Relaxed crystal structures

Ca2Ge7O16 (P-4b2), relaxed in HSE06:
{"group": "P-4b2", "cell": {"a": 11.386, "c": 4.653}, "sites": [["Ca", "4g", 0.1647, 0.6647, 0], ["Ge", "2d", 0, 0.5, 0.5], ["Ge", "4g", 0.3666, 0.8666, 0], ["Ge", "8i", 0.0669, 0.1876, 0.4901], ["O", "8i", 0.0012, 0.3838, 0.2516], ["O", "8i", 0.029, 0.2808, 0.7748], ["O", "8i", 0.0677, 0.8596, 0.3426], ["O", "8i", 0.1692, 0.2345, 0.2303]]}

Y2Ge3O9 (P63/mcm), relaxed in HSE06:
{"group": "P6_3/mcm", "cell": {"a": 6.613, "c": 10.726}, "sites": [["Y", "4d", "1/3", "2/3", 0], ["Ge", "6g", 0.2753, 0, 0.25], ["O", "6g", 0.7519, 0, 0.25], ["O", "12k", 0.4064, 0, 0.1092]]}
